Relaxed structures from a DFT study of Hf(NEtMe)4 adsorbed on bare α-quartz SiO2(0001), closed by siloxane bridges

They can include metastable forms and reference structures, such as a clean host or a free molecule. Learned potentials proposed many of the starting structures, and made any amorphous part.

A slab (C12H46HfN4O77Si35), relaxed in r2SCAN+rVV10 with the first 56 atoms held:
175
Lattice="12.8783 0 0 -6.4392 11.153 0 0 0 32" pbc="T T F"
O 4.898 0.035 5
H 0.004 0.703 5.009
O 0.299 1.628 5
H 8.283 2.296 5.009
O 8.578 3.221 5
H 3.683 3.89 5.009
O 3.978 4.815 5
H -0.916 5.483 5.009
O -0.621 6.408 5
H 7.363 7.076 5.009
O 7.658 8.001 5
H 2.764 8.669 5.009
O 3.058 9.595 5
H -1.836 10.263 5.009
H 6.634 0.006 5.192
H 2.035 1.599 5.192
H 10.314 3.192 5.192
H 5.714 4.786 5.192
H 1.115 6.379 5.192
H -3.485 7.972 5.192
H 4.794 9.565 5.192
O 7.541 0.274 5.441
O 2.942 1.867 5.441
O -1.658 3.46 5.441
O 6.621 5.053 5.441
O 2.022 6.647 5.441
O -2.578 8.24 5.441
O 5.701 9.833 5.441
Si 4.106 0.968 6.098
Si -0.493 2.562 6.098
Si 7.786 4.155 6.098
Si 3.187 5.748 6.098
Si -1.413 7.341 6.098
Si 6.866 8.935 6.098
Si 2.267 10.528 6.098
O 9.677 0.513 6.697
O 5.077 2.107 6.697
O 0.478 3.7 6.697
O 8.757 5.293 6.697
O 4.157 6.887 6.697
O -0.442 8.48 6.697
O -5.042 10.073 6.697
O -0.869 1.538 7.291
O 7.41 3.131 7.291
O 2.81 4.724 7.291
O -1.789 6.317 7.291
O 6.49 7.911 7.291
O 1.891 9.504 7.291
O -2.709 11.097 7.291
Si 10.744 0.739 7.89
Si 6.144 2.333 7.89
Si 1.545 3.926 7.89
Si -3.054 5.519 7.89
Si 5.224 7.113 7.89
Si 0.625 8.706 7.89
Si -3.974 10.299 7.89
O 6.539 0.88 8.459
O 1.948 2.474 8.457
O 10.228 4.067 8.454
O 5.621 5.659 8.454
O 1.02 7.251 8.453
O -3.573 8.847 8.457
O 4.706 10.441 8.459
O 10.154 1.575 9.133
O 5.554 3.167 9.134
O 0.953 4.759 9.133
O -3.642 6.355 9.135
O 4.635 7.948 9.135
O 0.031 9.539 9.133
O -4.562 11.134 9.135
Si 1.865 1.482 9.719
Si 10.144 3.076 9.717
Si 5.539 4.668 9.717
Si 0.938 6.26 9.715
Si -3.654 7.855 9.72
Si 4.623 9.448 9.721
Si 0.017 11.038 9.719
O 7.702 0.235 10.687
O 0.552 1.585 10.666
O 3.107 1.836 10.693
O 8.827 3.19 10.66
O -1.494 3.429 10.691
O 4.227 4.77 10.667
O 6.781 5.028 10.686
O -0.374 6.359 10.665
O 2.188 6.621 10.676
O 7.912 7.964 10.67
O -2.412 8.213 10.693
O 3.312 9.557 10.672
O 5.866 9.801 10.692
O -1.292 11.143 10.673
Si 7.832 0.319 12.3
Si 0.507 1.431 12.29
Si 3.231 1.913 12.309
Si 8.785 3.031 12.284
Si -1.365 3.504 12.307
Si 4.183 4.622 12.292
Si 6.908 5.1 12.3
Si -0.413 6.208 12.293
Si 2.312 6.698 12.291
Si 7.869 7.807 12.294
Si -2.285 8.284 12.308
Si 3.27 9.403 12.297
Si 5.994 9.877 12.307
Si -1.331 10.993 12.298
O 8.867 1.478 12.685
O 4.258 3.073 12.715
O -0.329 4.657 12.707
O 7.943 6.254 12.702
O 3.345 7.85 12.704
O -1.256 9.442 12.716
O -5.851 11.033 12.708
O -0.844 2.082 12.846
O 7.437 3.683 12.848
O 2.833 5.28 12.843
O 3.762 0.498 12.861
O 6.381 0.6 12.935
O 1.775 2.191 12.935
O 10.055 3.79 12.928
O 5.454 5.38 12.934
O -1.761 6.863 12.853
O 0.855 6.989 12.909
O 6.522 8.461 12.858
O -3.739 8.561 12.94
O 1.925 10.06 12.861
O 4.541 10.159 12.94
H 10.434 1.316 14.832
H -2.791 5.626 14.933
H 1.519 3.911 15.131
H 1.698 6.442 15.173
H 8.82 3.22 15.263
H 8.378 5.373 15.291
H -0.217 7.796 15.296
H 0.037 1.447 15.351
H 8.116 1.633 15.591
H -3.737 6.936 15.645
H 3.063 4.509 15.749
C 9.298 5.845 15.667
C 10.252 1.701 15.847
C 8.881 2.344 15.91
C 1.99 4.464 15.948
C 1.415 5.86 16.062
N 11.342 2.576 16.247
N -0.026 5.894 16.227
C -0.461 7.285 16.24
C -0.308 1.805 16.333
H -1.539 7.369 16.398
H 10.255 0.813 16.502
H 0.503 2.393 16.768
H 8.643 2.672 16.924
H 1.854 3.907 16.878
H 1.895 6.381 16.911
H -0.443 0.92 16.973
Hf -1.394 4.505 16.95
N 9.647 5.364 16.99
H 0.033 7.854 17.046
H 7.652 5.13 17.55
C 8.576 5.596 17.933
H 8.36 6.675 17.996
N -0.802 4.209 18.865
H 1.874 4.953 19.044
H -0.27 6.217 19.038
H 11.333 2.264 19.064
H 9.055 3.979 19.286
C 8.873 5.055 19.318
C -1.001 3.008 19.649
C -0.185 5.291 19.618
H -3.119 5.527 19.743
H -0.058 2.548 19.973
C 1.286 5.064 19.958
H 8.028 5.239 19.984
H 1.684 5.911 20.52
H -1.589 3.22 20.556
H 1.427 4.168 20.564
H -0.749 5.457 20.551

A slab (C12H46HfN4O77Si35), relaxed in r2SCAN+rVV10 with the first 56 atoms held:
175
Lattice="12.8783 0 0 -6.4392 11.153 0 0 0 32" pbc="T T F"
O 4.898 0.035 5
H 0.004 0.703 5.009
O 0.299 1.628 5
H 8.283 2.296 5.009
O 8.578 3.221 5
H 3.683 3.89 5.009
O 3.978 4.815 5
H -0.916 5.483 5.009
O -0.621 6.408 5
H 7.363 7.076 5.009
O 7.658 8.001 5
H 2.764 8.669 5.009
O 3.058 9.595 5
H -1.836 10.263 5.009
H 6.634 0.006 5.192
H 2.035 1.599 5.192
H 10.314 3.192 5.192
H 5.714 4.786 5.192
H 1.115 6.379 5.192
H -3.485 7.972 5.192
H 4.794 9.565 5.192
O 7.541 0.274 5.441
O 2.942 1.867 5.441
O -1.658 3.46 5.441
O 6.621 5.053 5.441
O 2.022 6.647 5.441
O -2.578 8.24 5.441
O 5.701 9.833 5.441
Si 4.106 0.968 6.098
Si -0.493 2.562 6.098
Si 7.786 4.155 6.098
Si 3.187 5.748 6.098
Si -1.413 7.341 6.098
Si 6.866 8.935 6.098
Si 2.267 10.528 6.098
O 9.677 0.513 6.697
O 5.077 2.107 6.697
O 0.478 3.7 6.697
O 8.757 5.293 6.697
O 4.157 6.887 6.697
O -0.442 8.48 6.697
O -5.042 10.073 6.697
O -0.869 1.538 7.291
O 7.41 3.131 7.291
O 2.81 4.724 7.291
O -1.789 6.317 7.291
O 6.49 7.911 7.291
O 1.891 9.504 7.291
O -2.709 11.097 7.291
Si 10.744 0.739 7.89
Si 6.144 2.333 7.89
Si 1.545 3.926 7.89
Si -3.054 5.519 7.89
Si 5.224 7.113 7.89
Si 0.625 8.706 7.89
Si -3.974 10.299 7.89
O 6.545 0.88 8.454
O 1.944 2.474 8.46
O 10.23 4.067 8.453
O 5.621 5.659 8.455
O 1.027 7.255 8.457
O -3.578 8.845 8.457
O 4.707 10.442 8.461
O 10.15 1.574 9.131
O 5.559 3.168 9.136
O 0.955 4.762 9.134
O -3.647 6.352 9.133
O 4.636 7.949 9.135
O 0.029 9.54 9.131
O -4.563 11.134 9.135
Si 1.862 1.481 9.721
Si 10.141 3.074 9.714
Si 5.543 4.669 9.719
Si 0.944 6.263 9.719
Si -3.659 7.852 9.718
Si 4.625 9.448 9.722
Si 0.02 11.041 9.715
O 5.148 0.003 10.664
O 7.706 0.233 10.684
O 0.549 1.583 10.67
O 3.104 1.837 10.693
O 8.825 3.186 10.657
O -1.496 3.421 10.688
O 4.232 4.768 10.671
O 6.784 5.037 10.688
O -0.367 6.372 10.669
O 2.189 6.618 10.688
O 7.909 7.956 10.67
O -2.413 8.207 10.684
O 3.314 9.554 10.674
O 5.868 9.8 10.695
Si 7.835 0.317 12.298
Si 0.505 1.432 12.295
Si 3.232 1.91 12.308
Si 8.785 3.027 12.281
Si -1.372 3.505 12.304
Si 4.19 4.618 12.295
Si 6.912 5.099 12.304
Si -0.411 6.213 12.295
Si 2.314 6.694 12.303
Si 7.87 7.804 12.295
Si -2.282 8.286 12.298
Si 3.27 9.4 12.299
Si 5.994 9.875 12.31
Si -1.328 10.997 12.289
O 8.873 1.473 12.687
O 4.26 3.068 12.716
O -0.336 4.66 12.694
O 7.948 6.252 12.712
O 3.345 7.848 12.712
O -1.247 9.443 12.691
O -5.856 11.035 12.715
O 7.431 3.672 12.835
O 3.764 0.494 12.858
O 6.383 0.602 12.93
O -0.843 2.088 12.856
O 1.777 2.187 12.937
O 10.051 3.791 12.927
O 2.843 5.277 12.851
O 5.46 5.376 12.938
O -1.758 6.87 12.853
O 0.86 6.971 12.934
O 6.525 8.46 12.861
O -3.736 8.566 12.93
O 1.924 10.057 12.859
O 4.541 10.156 12.942
H 1.392 4.337 14.697
H 8.621 2.611 15.112
H 0.173 3.196 15.213
H 8.416 5.102 15.24
H -2.442 9.159 15.191
H 10.863 1.603 15.41
H -2.591 6.641 15.357
C 0.905 3.921 15.588
H 1.386 6.575 15.588
H 6.912 4.303 15.724
H 2.414 2.383 15.844
H -0.99 8.428 15.897
C 7.959 4.458 15.995
C -2.057 8.604 16.049
C 8.689 3.133 16.08
C -2.811 7.286 16.221
H -3.897 7.482 16.177
N 0.198 4.972 16.303
C 10.778 2.01 16.428
C 1.945 3.179 16.428
N 10.076 3.283 16.459
C 1.028 6.141 16.534
H -1.08 2.112 16.825
H 8.177 2.472 16.8
H 2.735 3.848 16.772
H -2.177 9.245 16.923
H 7.994 4.988 16.95
H 10.276 1.254 17.05
H 1.914 5.924 17.149
H 0.458 6.915 17.054
Hf -1.612 4.738 17.248
H 1.478 2.731 17.309
N -2.495 6.559 17.442
C -2.96 7.223 18.643
H -4.04 7.428 18.594
H -2.457 8.182 18.826
H 10.311 2.549 19.204
N -1.234 4.139 19.152
H 0.4 5.457 19.247
H -2.776 6.587 19.511
C 10.973 3.084 19.892
C -0.121 4.726 19.874
H 0.618 3.965 20.168
H -1.163 2.351 20.252
H 9.379 4.279 20.738
H -0.436 5.252 20.785
C 10.149 3.582 21.077
H 9.658 2.747 21.581
H -2.109 4.094 21.814

A slab (C12H46HfN4O77Si35), relaxed in r2SCAN+rVV10 with the first 56 atoms held:
175
Lattice="12.8783 0 0 -6.4392 11.153 0 0 0 32" pbc="T T F"
O 4.898 0.035 5
H 0.004 0.703 5.009
O 0.299 1.628 5
H 8.283 2.296 5.009
O 8.578 3.221 5
H 3.683 3.89 5.009
O 3.978 4.815 5
H -0.916 5.483 5.009
O -0.621 6.408 5
H 7.363 7.076 5.009
O 7.658 8.001 5
H 2.764 8.669 5.009
O 3.058 9.595 5
H -1.836 10.263 5.009
H 6.634 0.006 5.192
H 2.035 1.599 5.192
H 10.314 3.192 5.192
H 5.714 4.786 5.192
H 1.115 6.379 5.192
H -3.485 7.972 5.192
H 4.794 9.565 5.192
O 7.541 0.274 5.441
O 2.942 1.867 5.441
O -1.658 3.46 5.441
O 6.621 5.053 5.441
O 2.022 6.647 5.441
O -2.578 8.24 5.441
O 5.701 9.833 5.441
Si 4.106 0.968 6.098
Si -0.493 2.562 6.098
Si 7.786 4.155 6.098
Si 3.187 5.748 6.098
Si -1.413 7.341 6.098
Si 6.866 8.935 6.098
Si 2.267 10.528 6.098
O 9.677 0.513 6.697
O 5.077 2.107 6.697
O 0.478 3.7 6.697
O 8.757 5.293 6.697
O 4.157 6.887 6.697
O -0.442 8.48 6.697
O -5.042 10.073 6.697
O -0.869 1.538 7.291
O 7.41 3.131 7.291
O 2.81 4.724 7.291
O -1.789 6.317 7.291
O 6.49 7.911 7.291
O 1.891 9.504 7.291
O -2.709 11.097 7.291
Si 10.744 0.739 7.89
Si 6.144 2.333 7.89
Si 1.545 3.926 7.89
Si -3.054 5.519 7.89
Si 5.224 7.113 7.89
Si 0.625 8.706 7.89
Si -3.974 10.299 7.89
O 6.543 0.88 8.456
O 1.948 2.477 8.463
O 10.233 4.068 8.454
O 5.621 5.661 8.461
O 1.024 7.253 8.456
O -3.579 8.846 8.46
O 4.717 10.443 8.456
O 10.152 1.575 9.133
O 5.558 3.169 9.136
O 0.942 4.759 9.128
O -3.649 6.352 9.133
O 4.634 7.951 9.133
O 0.028 9.54 9.131
O -4.561 11.136 9.134
Si 1.865 1.482 9.724
Si 10.145 3.076 9.715
Si 5.543 4.668 9.723
Si 0.936 6.257 9.713
Si -3.661 7.851 9.72
Si 4.629 9.452 9.718
Si 0.017 11.04 9.716
O 5.145 0 10.667
O 7.699 0.234 10.688
O 0.553 1.584 10.675
O 3.106 1.837 10.698
O 8.83 3.194 10.658
O -1.491 3.425 10.69
O 4.233 4.767 10.677
O 6.784 5.03 10.693
O -0.373 6.366 10.666
O 2.186 6.599 10.678
O 7.909 7.955 10.675
O -2.415 8.203 10.688
O 3.316 9.576 10.662
O 5.872 9.796 10.694
Si 7.833 0.311 12.302
Si 0.51 1.431 12.3
Si 3.233 1.91 12.314
Si 8.788 3.027 12.281
Si -1.366 3.504 12.305
Si 4.19 4.617 12.302
Si 6.913 5.098 12.309
Si -0.408 6.214 12.291
Si 2.319 6.689 12.291
Si 7.87 7.804 12.301
Si -2.284 8.283 12.301
Si 3.273 9.404 12.286
Si 5.995 9.875 12.31
Si -1.329 10.995 12.291
O 8.872 1.471 12.674
O 4.264 3.066 12.721
O -0.335 4.663 12.708
O 7.945 6.252 12.717
O 3.359 7.846 12.663
O -1.249 9.44 12.692
O -5.854 11.033 12.715
O 7.44 3.676 12.849
O 1.921 10.046 12.85
O 3.764 0.493 12.862
O 6.382 0.595 12.937
O -0.837 2.09 12.86
O 1.78 2.188 12.944
O 10.057 3.781 12.932
O 2.842 5.276 12.858
O 5.461 5.375 12.944
O -1.752 6.871 12.859
O 0.866 6.975 12.922
O 6.525 8.46 12.865
O -3.735 8.563 12.938
O 4.541 10.157 12.937
H 10.19 1.2 14.782
H 3.929 7.017 15.01
H 0.564 9.135 14.955
H 7.878 2.001 15.082
H 2.21 7.268 15.308
H -0.417 7.771 15.479
H -1.109 9.406 15.455
C -0.199 8.828 15.684
C 10.137 0.845 15.819
C 3.185 7.182 15.804
H 6.033 0.505 15.877
H 5.503 8.639 15.877
H 4.378 11.144 15.891
C 7.886 1.6 16.108
H 2.977 5.051 16.123
N 8.785 0.468 16.201
C 6.463 1.275 16.521
H 10.531 1.646 16.464
H 5.836 2.166 16.452
N 3.48 8.437 16.48
H 8.267 2.424 16.738
C 3.15 5.955 16.713
C 4.889 8.581 16.79
N 0.254 9.07 17.039
H -1.801 7.152 17.236
Hf 2.133 9.823 17.165
H 4.091 5.825 17.252
H 2.348 6.043 17.448
H 5.28 7.749 17.393
H 5.066 9.494 17.368
H 6.42 0.913 17.553
H -1.627 9.579 17.812
C -0.784 8.903 18.038
C -1.314 7.477 18.156
H -0.5 6.78 18.371
H 8.91 1.242 18.739
H -2.048 7.407 18.961
H -0.38 9.224 19.003
H 3.384 7.69 19.142
N 2.491 10.324 19.118
H 1.629 7.73 19.338
C 9.038 0.547 19.57
C 2.581 7.953 19.832
H 10.018 0.746 20.028
C 2.659 9.413 20.236
H 8.276 0.781 20.329
H 2.658 7.306 20.707
H 3.625 9.601 20.733
H 1.888 9.624 20.997

A slab (C12H46HfN4O77Si35), relaxed in r2SCAN+rVV10 with the first 56 atoms held:
175
Lattice="12.8783 0 0 -6.4392 11.153 0 0 0 32" pbc="T T F"
O 4.898 0.035 5
H 0.004 0.703 5.009
O 0.299 1.628 5
H 8.283 2.296 5.009
O 8.578 3.221 5
H 3.683 3.89 5.009
O 3.978 4.815 5
H -0.916 5.483 5.009
O -0.621 6.408 5
H 7.363 7.076 5.009
O 7.658 8.001 5
H 2.764 8.669 5.009
O 3.058 9.595 5
H -1.836 10.263 5.009
H 6.634 0.006 5.192
H 2.035 1.599 5.192
H 10.314 3.192 5.192
H 5.714 4.786 5.192
H 1.115 6.379 5.192
H -3.485 7.972 5.192
H 4.794 9.565 5.192
O 7.541 0.274 5.441
O 2.942 1.867 5.441
O -1.658 3.46 5.441
O 6.621 5.053 5.441
O 2.022 6.647 5.441
O -2.578 8.24 5.441
O 5.701 9.833 5.441
Si 4.106 0.968 6.098
Si -0.493 2.562 6.098
Si 7.786 4.155 6.098
Si 3.187 5.748 6.098
Si -1.413 7.341 6.098
Si 6.866 8.935 6.098
Si 2.267 10.528 6.098
O 9.677 0.513 6.697
O 5.077 2.107 6.697
O 0.478 3.7 6.697
O 8.757 5.293 6.697
O 4.157 6.887 6.697
O -0.442 8.48 6.697
O -5.042 10.073 6.697
O -0.869 1.538 7.291
O 7.41 3.131 7.291
O 2.81 4.724 7.291
O -1.789 6.317 7.291
O 6.49 7.911 7.291
O 1.891 9.504 7.291
O -2.709 11.097 7.291
Si 10.744 0.739 7.89
Si 6.144 2.333 7.89
Si 1.545 3.926 7.89
Si -3.054 5.519 7.89
Si 5.224 7.113 7.89
Si 0.625 8.706 7.89
Si -3.974 10.299 7.89
O 6.545 0.88 8.454
O 1.943 2.474 8.459
O 10.226 4.066 8.454
O 5.621 5.659 8.454
O 1.028 7.255 8.457
O -3.575 8.845 8.454
O 4.707 10.441 8.46
O 10.149 1.573 9.132
O 5.554 3.166 9.134
O 0.957 4.763 9.134
O -3.645 6.353 9.134
O 4.637 7.948 9.135
O 0.035 9.541 9.134
O -4.563 11.133 9.135
Si 1.863 1.481 9.72
Si 10.14 3.073 9.715
Si 5.54 4.668 9.717
Si 0.944 6.263 9.72
Si -3.658 7.854 9.717
Si 4.625 9.448 9.721
Si 0.024 11.042 9.716
O 7.708 0.246 10.685
O 0.55 1.582 10.67
O 3.107 1.837 10.69
O 8.827 3.182 10.662
O -1.493 3.421 10.685
O 4.229 4.772 10.668
O 6.784 5.026 10.685
O -0.369 6.374 10.668
O 2.185 6.619 10.693
O 7.909 7.963 10.667
O -2.413 8.21 10.684
O 3.313 9.552 10.671
O 5.867 9.803 10.694
O -1.288 11.151 10.666
Si 7.835 0.322 12.299
Si 0.507 1.431 12.295
Si 3.234 1.911 12.305
Si 8.787 3.029 12.287
Si -1.366 3.504 12.3
Si 4.189 4.62 12.294
Si 6.913 5.1 12.299
Si -0.414 6.214 12.293
Si 2.31 6.693 12.309
Si 7.87 7.808 12.292
Si -2.285 8.286 12.299
Si 3.269 9.399 12.296
Si 5.993 9.876 12.309
Si -1.329 10.994 12.29
O 8.867 1.478 12.704
O 4.263 3.069 12.71
O -0.333 4.661 12.692
O 7.949 6.254 12.697
O 3.341 7.849 12.715
O -1.248 9.44 12.697
O -5.856 11.034 12.715
O 7.437 3.68 12.845
O -1.765 6.866 12.849
O 1.922 10.059 12.85
O 3.763 0.494 12.855
O 6.381 0.6 12.931
O -0.839 2.089 12.857
O 1.78 2.188 12.933
O 10.057 3.789 12.927
O 2.842 5.276 12.853
O 5.46 5.38 12.934
O 0.855 6.972 12.939
O 6.523 8.459 12.858
O -3.739 8.572 12.928
O 4.539 10.156 12.939
H 1.425 4.141 14.749
H 0.382 9.758 14.928
H 8.655 4.76 15.018
H -0.715 7.615 15.217
H -0.106 3.52 15.328
H -3.541 7.15 15.285
H 10.264 2.9 15.619
H 2.295 6.196 15.641
H 7.607 6.934 15.587
H -1.875 8.898 15.56
C 0.859 3.917 15.664
H 1.703 1.926 15.848
C -0.961 8.405 15.941
C 0.178 9.422 15.945
C 8.804 5.191 16.019
C 8.607 6.694 15.955
H 1.092 8.977 16.344
N 0.624 5.143 16.409
C 1.587 2.829 16.452
N -2.768 4.827 16.519
H -0.067 10.298 16.546
C 10.279 3.387 16.606
C 1.836 5.916 16.603
H 8.025 4.743 16.66
H 2.585 3.152 16.756
H 8.727 7.149 16.941
H -1.638 3.13 17.076
H 1.615 6.844 17.139
H 9.495 2.921 17.222
H 2.601 5.383 17.186
N -1.233 7.777 17.224
Hf -1.13 5.746 17.292
H 1.029 2.572 17.356
H -2.53 9.295 17.919
C -1.653 8.712 18.246
H -0.868 9.431 18.514
H -1.926 8.171 19.153
H 9.908 4.318 19.325
N -1.131 5.278 19.272
H 0.878 5.876 19.423
C -2.208 4.666 20.03
C 0.074 5.484 20.054
H 0.436 4.544 20.496
H -3.304 6.464 20.533
H -1.833 3.773 20.556
H -0.068 6.203 20.872
C -2.869 5.601 21.041
H 9.213 5.082 21.579
H -2.154 5.966 21.779

The free adsorbate (C12H32HfN4), relaxed in r2SCAN+rVV10:
49
C12H32HfN4
Hf -0.009 -0.099 0
C 1.364 3.39 -1.568
C 0.124 2.503 -1.482
N -0.125 1.925 -0.169
C -0.483 2.909 0.832
H 1.279 4.261 -0.917
H 2.255 2.832 -1.278
H 1.502 3.754 -2.588
H 0.234 1.684 -2.207
H -0.757 3.081 -1.807
H 0.329 3.616 1.047
H -1.355 3.502 0.516
H -0.738 2.409 1.768
C -1.783 -0.246 3.753
C -1.09 -1.15 2.736
N -0.019 -0.503 1.997
C 1.155 -0.241 2.808
H -2.215 0.625 3.255
H -1.09 0.108 4.517
H -2.587 -0.785 4.26
H -0.7 -2.042 3.255
H -1.837 -1.506 2.019
H 0.968 0.494 3.602
H 1.966 0.159 2.192
H 1.531 -1.158 3.285
C -3.088 0.722 -1.642
C -2.862 -0.766 -1.458
N -1.598 -1.057 -0.823
C -1.386 -2.484 -0.649
H -2.321 1.155 -2.288
H -3.049 1.244 -0.684
H -4.062 0.908 -2.098
H -3.684 -1.193 -0.86
H -2.914 -1.27 -2.438
H -0.438 -2.681 -0.123
H -1.333 -3.02 -1.608
H -2.181 -2.949 -0.048
C 2.615 -2.967 -1.43
C 1.89 -1.71 -1.909
N 1.741 -0.677 -0.899
C 2.998 -0.047 -0.545
H 2.661 -3.713 -2.226
H 2.096 -3.405 -0.575
H 3.639 -2.747 -1.125
H 0.894 -1.991 -2.269
H 2.425 -1.299 -2.782
H 2.821 0.824 0.093
H 3.531 0.313 -1.439
H 3.683 -0.713 -0.001
